Relaxed crystal structures

SrBiO3 (R-3), relaxed in HSE06:
{"group": "R-3", "cell": {"a": 6.081, "c": 14.581}, "sites": [["Bi", "3a", 0, 0, 0], ["Bi", "3b", 0, 0, 0.5], ["Sr", "6c", 0, 0, 0.2367], ["O", "18f", 0.0603, 0.3057, 0.0843]]}

SrPdO2 (P4/mmm), relaxed in HSE06:
{"group": "P4/mmm", "cell": {"a": 4.027, "c": 3.465}, "sites": [["Pd", "1a", 0, 0, 0], ["Sr", "1d", 0.5, 0.5, 0.5], ["O", "2f", 0, 0.5, 0]]}

BaSrBi2O6 (R3), relaxed in HSE06:
{"group": "R3", "cell": {"a": 6.128, "c": 14.792}, "sites": [["Bi", "3a", 0, 0, 0], ["Bi", "3a", 0, 0, 0.4997], ["Sr", "3a", 0, 0, 0.2334], ["Ba", "3a", 0, 0, 0.7505], ["O", "9b", 0.0852, 0.3066, 0.0874], ["O", "9b", 0.9326, 0.6875, 0.9216]]}

SrLaCuO4 (I4mm), relaxed in HSE06:
{"group": "I4mm", "cell": {"a": 3.835, "c": 12.407}, "sites": [["Cu", "2a", 0, 0, 0], ["La", "2a", 0, 0, 0.3577], ["Sr", "2a", 0, 0, 0.6366], ["O", "4b", 0, 0.5, -0.0083], ["O", "2a", 0, 0, 0.1674], ["O", "2a", 0, 0, 0.8338]]}

SrLaAuO4 (I4mm), relaxed in HSE06:
{"group": "I4mm", "cell": {"a": 4.066, "c": 13.162}, "sites": [["Au", "2a", 0, 0, 0], ["La", "2a", 0, 0, 0.3308], ["Sr", "2a", 0, 0, 0.6441], ["O", "4b", 0, 0.5, -0.0161], ["O", "4b", 0, 0.5, 0.245]]}

BaSrBi2O6 (Cm), relaxed in HSE06:
{"group": "Cm", "cell": {"a": 10.467, "b": 6.096, "c": 6.11, "beta": 125.01}, "sites": [["Ba", "2a", 0, 0, 0], ["Sr", "2a", 0.4962, 0, 0.466], ["Bi", "2a", 0.7476, 0, 0.2384], ["Bi", "2a", 0.2474, 0, 0.7374], ["O", "2a", 0.9863, 0, 0.5588], ["O", "2a", 0.5141, 0, 0.8993], ["O", "4b", 0.8004, 0.2504, 0.0662], ["O", "4b", 0.694, 0.2325, 0.431]]}

SrCd4O5 (I4/m), relaxed in HSE06:
{"group": "I4/m", "cell": {"a": 7.523, "c": 4.86}, "sites": [["Sr", "2a", 0, 0, 0], ["Cd", "8h", 0.1985, 0.4, 0], ["O", "2b", 0, 0, 0.5], ["O", "8h", 0.3118, 0.111, 0]]}
